Relaxed structures from a DFT study of Zr on C's site at the coherent twin boundary on (111) in C (Fd-3m)

They can include metastable forms and reference structures, such as a clean host or a free molecule. Learned potentials proposed many of the starting structures, and made any amorphous part.

A guest at one site (C431Zr), relaxed in r2SCAN:
432
Lattice="7.5515 -4.3599 0 0 8.7197 0 0 0 37.0507" pbc="T T T"
Zr 7.184 4.147 0.128
C 3.777 -2.167 1.521
C 6.295 -2.174 1.528
C 2.533 0.008 1.538
C 5.043 0.008 1.522
C 1.274 2.189 1.538
C 3.793 2.19 1.52
C 6.325 2.172 1.532
C 0.012 4.354 1.521
C 2.529 4.363 1.522
C 5.044 4.391 1.532
C 1.265 6.538 1.528
C 0.083 0.048 1.949
C 5.041 -2.888 2.046
C 3.788 -0.716 2.046
C 6.304 -0.72 2.042
C 2.534 1.463 2.046
C 5.049 1.463 2.041
C 1.274 3.638 2.046
C 3.792 3.641 2.041
C 0.019 5.809 2.046
C 2.528 5.819 2.042
C 1.312 -0.727 2.139
C 0.026 1.499 2.139
C 6.312 3.644 2.149
C 5.047 -2.893 3.599
C 3.796 -0.719 3.599
C 6.308 -0.714 3.598
C 2.537 1.464 3.598
C 5.051 1.463 3.595
C 1.275 3.646 3.599
C 3.793 3.642 3.595
C 0.018 5.817 3.599
C 2.536 5.82 3.598
C 1.317 -0.741 3.656
C 0.017 1.51 3.656
C 6.291 3.632 3.651
C 6.304 -3.612 4.136
C 2.554 -1.455 4.144
C 5.052 -1.442 4.112
C 1.286 0.742 4.137
C 3.794 0.735 4.11
C 6.308 0.736 4.11
C 0.017 2.939 4.144
C 2.534 2.917 4.11
C 5.04 2.91 4.134
C 1.278 5.095 4.112
C 3.792 5.094 4.11
C 0.025 7.265 4.136
C 6.305 -3.62 5.666
C 2.546 -1.452 5.672
C 5.051 -1.444 5.657
C 1.28 0.739 5.666
C 3.793 0.735 5.655
C 6.308 0.737 5.656
C 0.016 2.93 5.672
C 2.533 2.917 5.655
C 5.043 2.911 5.666
C 1.276 5.096 5.657
C 3.792 5.094 5.656
C 0.018 7.27 5.666
C 3.797 -2.174 6.178
C 6.308 -2.166 6.177
C 0.017 0.009 6.173
C 2.538 0.008 6.176
C 5.05 0.009 6.169
C 1.275 2.193 6.176
C 3.788 2.187 6.174
C 6.307 2.187 6.174
C 0.016 4.375 6.178
C 2.533 4.369 6.169
C 5.047 4.368 6.174
C 1.279 6.546 6.177
C 3.794 -2.174 7.712
C 6.307 -2.17 7.711
C 0.015 0.008 7.709
C 2.534 0.008 7.71
C 5.049 0.008 7.708
C 1.274 2.19 7.71
C 3.788 2.187 7.71
C 6.306 2.187 7.71
C 0.014 4.372 7.712
C 2.532 4.368 7.708
C 5.047 4.367 7.71
C 1.274 6.547 7.711
C 5.049 -2.899 8.228
C 1.273 -0.719 8.225
C 3.791 -0.72 8.226
C 6.307 -0.717 8.226
C 0.014 1.462 8.225
C 2.531 1.461 8.227
C 5.047 1.461 8.225
C 1.273 3.643 8.226
C 3.789 3.64 8.225
C 6.306 3.641 8.224
C 0.014 5.822 8.228
C 2.532 5.82 8.226
C 5.047 -2.9 9.788
C 1.271 -0.72 9.787
C 3.788 -0.72 9.787
C 6.305 -0.719 9.787
C 0.012 1.46 9.787
C 2.529 1.46 9.787
C 5.046 1.46 9.787
C 1.271 3.64 9.787
C 3.787 3.64 9.787
C 6.305 3.64 9.786
C 0.012 5.82 9.788
C 2.53 5.819 9.787
C 3.787 -2.174 10.303
C 6.304 -2.173 10.303
C 0.011 0.006 10.302
C 2.529 0.006 10.303
C 5.046 0.006 10.303
C 1.27 2.186 10.303
C 3.787 2.186 10.303
C 6.304 2.186 10.303
C 0.011 4.367 10.303
C 2.529 4.366 10.303
C 5.046 4.366 10.303
C 1.27 6.546 10.303
C 3.785 -2.175 11.839
C 6.303 -2.175 11.839
C 0.009 0.005 11.838
C 2.527 0.005 11.838
C 5.044 0.005 11.839
C 1.268 2.185 11.838
C 3.785 2.185 11.839
C 6.302 2.185 11.839
C 0.009 4.365 11.839
C 2.527 4.365 11.839
C 5.044 4.365 11.839
C 1.268 6.545 11.839
C 6.302 -3.628 12.351
C 2.526 -1.448 12.351
C 5.043 -1.448 12.351
C 1.267 0.732 12.351
C 3.785 0.732 12.351
C 6.302 0.732 12.351
C 0.009 2.912 12.351
C 2.526 2.911 12.351
C 5.043 2.911 12.351
C 1.268 5.091 12.351
C 3.785 5.091 12.351
C 0.009 7.271 12.351
C 6.3 -3.629 13.888
C 2.524 -1.449 13.888
C 5.041 -1.449 13.888
C 1.266 0.73 13.888
C 3.783 0.73 13.888
C 6.3 0.731 13.888
C 0.007 2.91 13.888
C 2.524 2.91 13.888
C 5.041 2.91 13.888
C 1.266 5.09 13.888
C 3.783 5.09 13.888
C 0.007 7.27 13.888
C 5.041 -2.903 14.4
C 1.265 -0.723 14.4
C 3.782 -0.723 14.4
C 6.299 -0.723 14.4
C 0.007 1.457 14.4
C 2.524 1.457 14.4
C 5.041 1.457 14.4
C 1.265 3.637 14.4
C 3.782 3.637 14.4
C 6.299 3.637 14.4
C 0.007 5.817 14.4
C 2.524 5.817 14.4
C 5.039 -2.904 15.937
C 1.263 -0.724 15.937
C 3.78 -0.724 15.937
C 6.298 -0.724 15.937
C 0.005 1.456 15.937
C 2.522 1.456 15.937
C 5.039 1.456 15.937
C 1.263 3.636 15.937
C 3.78 3.636 15.937
C 6.298 3.636 15.937
C 0.005 5.816 15.937
C 2.522 5.816 15.937
C 3.78 -2.178 16.449
C 6.297 -2.178 16.449
C 0.004 0.002 16.449
C 2.521 0.002 16.449
C 5.038 0.002 16.449
C 1.263 2.182 16.449
C 3.78 2.182 16.449
C 6.297 2.182 16.449
C 0.004 4.362 16.449
C 2.521 4.362 16.449
C 5.038 4.362 16.449
C 1.263 6.542 16.449
C 3.778 -2.179 17.986
C 6.295 -2.179 17.986
C 0.002 0.001 17.986
C 2.519 0.001 17.986
C 5.037 0.001 17.986
C 1.261 2.181 17.986
C 3.778 2.181 17.986
C 6.295 2.181 17.986
C 0.002 4.361 17.986
C 2.519 4.361 17.986
C 5.037 4.361 17.986
C 1.261 6.541 17.986
C 6.295 -3.632 18.498
C 2.519 -1.453 18.498
C 5.036 -1.453 18.498
C 1.26 0.727 18.498
C 3.777 0.727 18.498
C 6.295 0.727 18.498
C 0.002 2.907 18.498
C 2.519 2.907 18.498
C 5.036 2.907 18.498
C 1.26 5.087 18.498
C 3.777 5.087 18.498
C 0.002 7.267 18.498
C 6.293 -3.634 20.035
C 2.517 -1.454 20.035
C 5.034 -1.454 20.035
C 1.258 0.726 20.035
C 3.776 0.726 20.035
C 6.293 0.726 20.035
C 0 2.906 20.035
C 2.517 2.906 20.035
C 5.034 2.906 20.035
C 1.258 5.086 20.035
C 3.776 5.086 20.035
C 0 7.266 20.035
C 3.775 -0.727 20.547
C 6.292 -0.727 20.547
C -0.001 1.453 20.547
C 2.516 1.453 20.547
C 5.034 1.453 20.547
C 1.258 3.633 20.547
C 3.775 3.633 20.547
C 6.292 3.633 20.547
C -0.001 5.812 20.547
C 2.516 5.812 20.547
C 5.034 5.812 20.547
C 1.258 7.992 20.547
C 7.549 -2.908 22.084
C 3.773 -0.728 22.084
C 6.29 -0.728 22.084
C 2.515 1.452 22.084
C 5.032 1.452 22.084
C 7.549 1.452 22.084
C 1.256 3.632 22.084
C 3.773 3.632 22.084
C 6.29 3.631 22.084
C 2.515 5.811 22.084
C 5.032 5.811 22.084
C 1.256 7.991 22.084
C 6.29 -2.182 22.597
C 2.514 -0.002 22.597
C 5.031 -0.002 22.597
C 7.548 -0.002 22.597
C 1.255 2.178 22.597
C 3.773 2.178 22.597
C 6.29 2.178 22.597
C 2.514 4.358 22.597
C 5.031 4.358 22.597
C 7.548 4.358 22.597
C 1.255 6.538 22.597
C 3.773 6.538 22.597
C 6.288 -2.183 24.134
C 2.512 -0.003 24.133
C 5.029 -0.003 24.134
C 7.547 -0.003 24.134
C 1.254 2.177 24.133
C 3.771 2.177 24.134
C 6.288 2.177 24.134
C 2.512 4.357 24.134
C 5.029 4.357 24.134
C 7.546 4.357 24.134
C 1.254 6.537 24.134
C 3.771 6.537 24.134
C 5.029 -1.457 24.646
C 7.546 -1.457 24.646
C 1.253 0.723 24.646
C 3.77 0.723 24.646
C 6.287 0.723 24.646
C 2.512 2.903 24.646
C 5.029 2.903 24.646
C 7.546 2.903 24.646
C 1.253 5.083 24.646
C 3.77 5.083 24.646
C 6.287 5.083 24.646
C 2.512 7.263 24.646
C 5.027 -1.458 26.182
C 7.544 -1.458 26.181
C 1.251 0.722 26.181
C 3.768 0.722 26.182
C 6.286 0.722 26.182
C 2.51 2.902 26.182
C 5.027 2.902 26.182
C 7.544 2.902 26.182
C 1.251 5.082 26.182
C 3.768 5.082 26.182
C 6.285 5.082 26.182
C 2.51 7.262 26.181
C 7.543 -2.912 26.697
C 3.768 -0.731 26.697
C 6.285 -0.731 26.697
C 2.509 1.448 26.698
C 5.026 1.448 26.697
C 7.544 1.449 26.698
C 1.251 3.628 26.697
C 3.768 3.628 26.697
C 6.285 3.628 26.698
C 2.509 5.808 26.697
C 5.026 5.808 26.698
C 1.25 7.988 26.697
C 7.541 -2.913 28.258
C 3.765 -0.732 28.258
C 6.283 -0.733 28.258
C 2.507 1.447 28.259
C 5.024 1.447 28.259
C 7.541 1.447 28.259
C 1.249 3.627 28.258
C 3.766 3.627 28.259
C 6.283 3.627 28.259
C 2.507 5.807 28.258
C 5.024 5.807 28.259
C 1.248 7.987 28.258
C 5.023 -1.459 28.774
C 7.541 -1.461 28.772
C 1.248 0.72 28.775
C 3.765 0.721 28.775
C 6.282 0.72 28.774
C 2.507 2.9 28.775
C 5.024 2.9 28.774
C 7.541 2.901 28.775
C 1.248 5.08 28.774
C 3.765 5.08 28.774
C 6.282 5.08 28.775
C 2.505 7.261 28.772
C 5.021 -1.459 30.309
C 7.54 -1.464 30.306
C 1.246 0.719 30.312
C 3.764 0.72 30.311
C 6.281 0.718 30.31
C 2.506 2.899 30.311
C 5.022 2.899 30.31
C 7.539 2.899 30.312
C 1.247 5.077 30.309
C 3.762 5.08 30.31
C 6.281 5.079 30.312
C 2.503 7.261 30.306
C 6.28 -2.187 30.821
C 2.504 -0.006 30.823
C 5.021 -0.007 30.824
C 7.539 -0.015 30.816
C 1.247 2.172 30.823
C 3.765 2.173 30.824
C 6.279 2.172 30.823
C 2.505 4.352 30.824
C 5.021 4.352 30.823
C 7.539 4.352 30.827
C 1.246 6.532 30.821
C 3.757 6.537 30.816
C 7.539 -0.021 32.348
C 3.751 6.539 32.348
C 6.275 -2.186 32.357
C 2.504 -0.006 32.362
C 5.02 -0.008 32.364
C 1.247 2.171 32.362
C 3.764 2.173 32.362
C 6.279 2.167 32.361
C 2.503 4.351 32.364
C 5.016 4.354 32.361
C 7.539 4.353 32.369
C 1.244 6.527 32.357
C 7.538 1.419 32.849
C 4.998 5.819 32.849
C 7.538 -2.911 32.878
C 3.758 -0.73 32.875
C 6.278 -0.739 32.873
C 2.509 1.448 32.874
C 5.021 1.445 32.878
C 1.247 3.619 32.875
C 3.762 3.625 32.878
C 6.279 3.625 32.879
C 2.499 5.806 32.873
C 1.248 7.984 32.878
C 7.534 -2.905 34.417
C 3.758 -0.725 34.421
C 6.275 -0.738 34.417
C 2.508 1.448 34.411
C 5.021 1.442 34.422
C 7.541 1.404 34.362
C 1.251 3.617 34.421
C 3.759 3.627 34.422
C 6.276 3.623 34.423
C 2.499 5.803 34.417
C 4.986 5.828 34.362
C 1.252 7.977 34.417
C 6.227 -3.589 34.876
C 7.54 -1.459 34.941
C 5.006 -1.443 34.928
C 1.254 0.724 34.941
C 3.761 0.724 34.943
C 6.278 0.703 34.924
C 2.508 2.895 34.943
C 5.022 2.9 34.933
C 1.254 5.057 34.928
C 3.748 5.086 34.924
C 0.005 7.187 34.876
C 2.507 7.259 34.941
C 6 -3.386 36.314
C 0.068 6.889 36.314
C 7.544 -1.455 36.493
C 4.992 -1.4 36.499
C 3.78 0.732 36.504
C 6.273 0.675 36.488
C 1.353 0.781 36.456
C 2.524 2.907 36.504
C 5.033 2.905 36.47
C 1.284 5.023 36.499
C 3.721 5.095 36.488
C 2.512 7.26 36.493
C 3.758 -2.165 37.015
C 6.236 -2.106 36.991
C 2.519 0.007 37.017
C 5.011 0.01 37.013
C 6.301 2.088 36.975
C 1.266 2.177 37.017
C 3.778 2.181 37.017
C 0.004 4.337 37.015
C 2.514 4.335 37.013
C 4.959 4.412 36.975
C 1.294 6.454 36.991

A guest at one site (C431Zr), relaxed in r2SCAN:
432
Lattice="7.5515 -4.3599 0 0 8.7197 0 0 0 37.0507" pbc="T T T"
Zr 0.001 -0.001 0.028
C 3.767 -2.175 1.523
C 6.282 -2.184 1.532
C 2.52 0.011 1.532
C 5.035 -0.001 1.524
C 1.27 2.176 1.532
C 3.785 2.185 1.523
C 6.302 2.171 1.532
C 0 4.349 1.523
C 2.518 4.359 1.524
C 5.032 4.371 1.532
C 1.251 6.531 1.532
C 0 -0.001 1.944
C 5.027 -2.903 2.046
C 3.774 -0.725 2.044
C 6.292 -0.73 2.044
C 2.525 1.457 2.046
C 5.038 1.453 2.044
C 1.26 3.63 2.044
C 3.778 3.635 2.044
C 0 5.804 2.046
C 2.515 5.813 2.044
C 1.276 -0.737 2.13
C 0 1.472 2.13
C 6.277 3.623 2.13
C 5.031 -2.905 3.598
C 1.293 -0.747 3.649
C 3.778 -0.728 3.597
C 6.293 -0.725 3.597
C 0 1.492 3.648
C 2.521 1.455 3.598
C 5.033 1.451 3.597
C 1.259 3.635 3.597
C 3.774 3.632 3.597
C 6.26 3.613 3.648
C 0 5.808 3.598
C 2.519 5.811 3.597
C 6.284 -3.629 4.132
C 2.534 -1.463 4.139
C 5.035 -1.452 4.11
C 1.268 0.731 4.132
C 3.777 0.725 4.11
C 6.292 0.726 4.11
C 0 2.924 4.139
C 2.517 2.908 4.11
C 5.019 2.897 4.139
C 1.261 5.086 4.11
C 3.775 5.085 4.11
C 0 7.255 4.132
C 6.289 -3.631 5.663
C 2.528 -1.46 5.668
C 5.035 -1.453 5.655
C 1.263 0.729 5.663
C 3.776 0.725 5.655
C 6.292 0.726 5.655
C 0 2.918 5.668
C 2.517 2.907 5.655
C 5.024 2.9 5.668
C 1.26 5.086 5.655
C 3.776 5.085 5.655
C 0 7.261 5.663
C 3.781 -2.183 6.175
C 6.293 -2.177 6.174
C 0 -0.001 6.17
C 2.521 -0.002 6.174
C 5.035 -0.001 6.168
C 1.26 2.183 6.174
C 3.772 2.177 6.175
C 6.29 2.177 6.174
C 0 4.364 6.175
C 2.518 4.359 6.168
C 5.031 4.358 6.174
C 1.262 6.537 6.174
C 3.779 -2.182 7.71
C 6.293 -2.179 7.709
C 0 -0.001 7.707
C 2.519 -0.001 7.709
C 5.035 -0.001 7.707
C 1.259 2.181 7.709
C 3.773 2.177 7.71
C 6.292 2.178 7.709
C 0 4.363 7.71
C 2.518 4.359 7.707
C 5.033 4.359 7.709
C 1.26 6.538 7.709
C 5.035 -2.908 8.226
C 1.26 -0.728 8.223
C 3.777 -0.728 8.224
C 6.293 -0.726 8.224
C 0 1.453 8.223
C 2.517 1.452 8.226
C 5.034 1.452 8.224
C 1.259 3.634 8.224
C 3.775 3.632 8.224
C 6.293 3.632 8.223
C 0 5.813 8.226
C 2.519 5.812 8.224
C 5.035 -2.907 9.787
C 1.259 -0.727 9.785
C 3.777 -0.727 9.786
C 6.293 -0.727 9.786
C 0 1.453 9.785
C 2.517 1.452 9.787
C 5.034 1.452 9.786
C 1.259 3.633 9.786
C 3.776 3.632 9.786
C 6.293 3.632 9.785
C 0 5.813 9.787
C 2.518 5.812 9.786
C 3.776 -2.181 10.302
C 6.294 -2.18 10.302
C 0 -0.001 10.301
C 2.518 -0.001 10.302
C 5.035 -0.001 10.302
C 1.259 2.179 10.302
C 3.776 2.179 10.302
C 6.293 2.179 10.302
C 0 4.36 10.302
C 2.518 4.359 10.302
C 5.035 4.359 10.302
C 1.259 6.539 10.302
C 3.776 -2.181 11.838
C 6.293 -2.18 11.838
C 0 -0.001 11.837
C 2.518 -0.001 11.838
C 5.035 -0.001 11.838
C 1.259 2.179 11.838
C 3.776 2.179 11.838
C 6.293 2.179 11.838
C 0 4.359 11.838
C 2.518 4.359 11.838
C 5.035 4.359 11.838
C 1.259 6.539 11.838
C 6.293 -3.634 12.35
C 1.259 0.726 12.35
C 0 7.266 12.35
C 2.518 -1.454 12.35
C 5.035 -1.454 12.35
C 3.776 0.726 12.35
C 6.293 0.726 12.35
C 0 2.906 12.35
C 2.518 2.906 12.35
C 5.035 2.906 12.35
C 1.259 5.086 12.35
C 3.776 5.086 12.35
C 6.293 -3.634 13.887
C 2.518 -1.454 13.887
C 5.035 -1.454 13.887
C 1.259 0.726 13.887
C 3.776 0.726 13.887
C 6.293 0.726 13.887
C 0 2.906 13.887
C 2.518 2.906 13.887
C 5.035 2.906 13.887
C 1.259 5.086 13.887
C 3.776 5.086 13.887
C 0 7.266 13.887
C 5.035 -2.907 14.4
C 1.259 -0.727 14.4
C 3.776 -0.727 14.4
C 6.293 -0.727 14.4
C 0 1.453 14.4
C 2.518 1.453 14.4
C 5.035 1.453 14.4
C 1.259 3.633 14.4
C 3.776 3.633 14.4
C 6.293 3.633 14.4
C 0 5.813 14.4
C 2.518 5.812 14.4
C 5.035 -2.907 15.937
C 1.259 -0.727 15.937
C 3.776 -0.727 15.937
C 6.293 -0.727 15.937
C 0 1.453 15.937
C 2.518 1.453 15.937
C 5.035 1.453 15.937
C 1.259 3.633 15.937
C 3.776 3.633 15.937
C 6.293 3.633 15.937
C 0 5.813 15.937
C 2.518 5.812 15.937
C 3.776 -2.181 16.449
C 6.293 -2.181 16.449
C 0 -0.001 16.449
C 2.518 -0.001 16.449
C 5.035 -0.001 16.449
C 1.259 2.179 16.449
C 3.776 2.179 16.449
C 6.293 2.179 16.449
C 0 4.359 16.449
C 2.518 4.359 16.449
C 5.035 4.359 16.449
C 1.259 6.539 16.449
C 3.776 -2.181 17.986
C 6.293 -2.181 17.986
C 0 -0.001 17.986
C 2.518 -0.001 17.986
C 5.035 -0.001 17.986
C 1.259 2.179 17.986
C 3.776 2.179 17.986
C 6.293 2.179 17.986
C 0 4.359 17.986
C 2.518 4.359 17.986
C 5.035 4.359 17.986
C 1.259 6.539 17.986
C 6.293 -3.634 18.499
C 2.518 -1.454 18.499
C 5.035 -1.454 18.499
C 1.259 0.726 18.499
C 3.776 0.726 18.499
C 6.293 0.726 18.499
C 0 2.906 18.499
C 2.518 2.906 18.499
C 5.035 2.906 18.499
C 1.259 5.086 18.499
C 3.776 5.086 18.499
C 0 7.266 18.499
C 6.293 -3.634 20.036
C 2.518 -1.454 20.036
C 5.035 -1.454 20.036
C 1.259 0.726 20.036
C 3.776 0.726 20.036
C 6.293 0.726 20.036
C 0 2.906 20.036
C 2.518 2.906 20.036
C 5.035 2.906 20.036
C 1.259 5.086 20.036
C 3.776 5.086 20.036
C 0 7.266 20.036
C 5.035 -2.907 20.548
C 1.259 -0.727 20.548
C 3.776 -0.727 20.548
C 6.293 -0.727 20.548
C 0 1.453 20.548
C 2.518 1.453 20.548
C 5.035 1.453 20.548
C 1.259 3.633 20.548
C 3.776 3.633 20.548
C 6.293 3.633 20.548
C 0 5.812 20.548
C 2.518 5.812 20.548
C 5.035 -2.907 22.085
C 1.259 -0.727 22.085
C 3.776 -0.727 22.085
C 6.293 -0.727 22.085
C 0 1.453 22.085
C 2.518 1.453 22.085
C 5.035 1.453 22.085
C 1.259 3.633 22.085
C 3.776 3.633 22.085
C 6.293 3.633 22.085
C 0 5.812 22.085
C 2.518 5.812 22.085
C 3.776 -2.181 22.598
C 6.293 -2.181 22.598
C 0 -0.001 22.598
C 2.518 -0.001 22.598
C 5.035 -0.001 22.598
C 1.259 2.179 22.598
C 3.776 2.179 22.598
C 6.293 2.179 22.598
C 0 4.359 22.598
C 2.518 4.359 22.598
C 5.035 4.359 22.598
C 1.259 6.539 22.598
C 3.776 -2.181 24.135
C 6.293 -2.181 24.135
C 0 -0.001 24.135
C 2.518 -0.001 24.135
C 5.035 -0.001 24.135
C 1.259 2.179 24.135
C 3.776 2.179 24.135
C 6.293 2.179 24.135
C 0 4.359 24.135
C 2.518 4.359 24.135
C 5.035 4.359 24.135
C 1.259 6.539 24.135
C 6.293 -3.634 24.647
C 2.518 -1.454 24.647
C 5.035 -1.454 24.647
C 1.259 0.726 24.647
C 3.776 0.726 24.647
C 6.293 0.726 24.647
C 0 2.906 24.647
C 2.518 2.906 24.647
C 5.035 2.906 24.647
C 1.259 5.086 24.647
C 3.776 5.086 24.647
C 0 7.266 24.647
C 6.293 -3.634 26.183
C 2.517 -1.454 26.183
C 5.035 -1.454 26.183
C 1.259 0.726 26.183
C 3.776 0.726 26.183
C 6.293 0.726 26.183
C 0 2.906 26.183
C 2.518 2.906 26.183
C 5.035 2.906 26.183
C 1.259 5.086 26.183
C 3.776 5.086 26.183
C 0 7.266 26.183
C 5.035 -2.907 26.699
C 1.259 -0.727 26.699
C 3.776 -0.727 26.699
C 6.293 -0.727 26.699
C 0 1.452 26.699
C 2.518 1.453 26.699
C 5.035 1.453 26.699
C 1.259 3.632 26.699
C 3.776 3.633 26.699
C 6.294 3.633 26.699
C 0 5.813 26.699
C 2.518 5.812 26.699
C 5.035 -2.907 28.261
C 1.259 -0.727 28.26
C 3.776 -0.727 28.26
C 6.293 -0.728 28.26
C 0 1.452 28.26
C 2.518 1.453 28.261
C 5.035 1.453 28.26
C 1.259 3.632 28.26
C 3.776 3.633 28.26
C 6.294 3.633 28.26
C 0 5.812 28.261
C 2.517 5.813 28.26
C 6.294 -3.634 28.777
C 2.516 -1.453 28.775
C 5.034 -1.454 28.776
C 1.259 0.726 28.777
C 3.777 0.726 28.776
C 6.293 0.726 28.776
C 0 2.905 28.775
C 2.518 2.906 28.776
C 5.036 2.907 28.775
C 1.259 5.085 28.776
C 3.776 5.086 28.776
C 0 7.266 28.777
C 6.293 -3.634 30.315
C 2.516 -1.453 30.309
C 5.034 -1.453 30.313
C 1.259 0.726 30.315
C 3.777 0.727 30.313
C 6.293 0.725 30.313
C 0 2.904 30.309
C 2.519 2.907 30.313
C 5.037 2.907 30.309
C 1.259 5.084 30.313
C 3.775 5.087 30.313
C 0 7.266 30.315
C 3.771 -2.177 30.821
C 6.293 -2.18 30.825
C 0 -0.001 30.83
C 2.518 -0.001 30.825
C 5.035 -0.001 30.827
C 1.259 2.179 30.825
C 3.782 2.182 30.821
C 6.293 2.179 30.825
C 0 4.353 30.821
C 2.518 4.359 30.827
C 5.035 4.359 30.825
C 1.259 6.539 30.825
C 3.767 -2.175 32.354
C 6.29 -2.179 32.363
C 0 -0.001 32.373
C 2.521 0.002 32.363
C 5.035 -0.001 32.366
C 1.263 2.181 32.363
C 3.785 2.184 32.354
C 6.294 2.175 32.363
C 0 4.349 32.354
C 2.518 4.359 32.366
C 5.032 4.362 32.363
C 1.258 6.535 32.363
C 5.017 -2.897 32.858
C 1.261 -0.728 32.882
C 3.774 -0.725 32.878
C 6.292 -0.731 32.878
C 0 1.455 32.882
C 2.536 1.463 32.858
C 5.038 1.453 32.878
C 1.26 3.629 32.878
C 3.778 3.635 32.878
C 6.291 3.631 32.882
C 0 5.792 32.858
C 2.514 5.813 32.878
C 5.006 -2.891 34.379
C 1.268 -0.733 34.424
C 3.776 -0.722 34.423
C 6.289 -0.731 34.423
C 0 1.463 34.424
C 2.546 1.469 34.379
C 5.04 1.45 34.423
C 1.264 3.629 34.423
C 3.777 3.638 34.423
C 6.284 3.627 34.424
C 0 5.779 34.379
C 2.512 5.81 34.423
C 6.242 -3.604 34.9
C 2.519 -1.455 34.942
C 5.023 -1.445 34.935
C 3.79 0.731 34.935
C 6.291 0.712 34.935
C 1.311 0.756 34.9
C 0 2.908 34.942
C 2.529 2.915 34.935
C 5.033 2.905 34.942
C 1.261 5.071 34.935
C 3.763 5.091 34.935
C 0 7.206 34.9
C 5.999 -3.464 36.361
C 1.553 0.896 36.361
C 0 6.926 36.361
C 2.515 -1.453 36.49
C 5.005 -1.416 36.501
C 3.824 0.733 36.501
C 6.276 0.681 36.501
C 0 2.903 36.49
C 2.548 2.944 36.501
C 5.037 2.907 36.49
C 1.277 5.041 36.501
C 3.728 5.093 36.501
C 3.761 -2.172 37.018
C 6.242 -2.141 37
C 2.577 0.024 37
C 5.035 -0.001 37.016
C 6.285 2.115 37
C 1.31 2.219 37
C 3.792 2.188 37.018
C 0 4.341 37.018
C 2.518 4.359 37.016
C 4.975 4.384 37
C 1.267 6.475 37
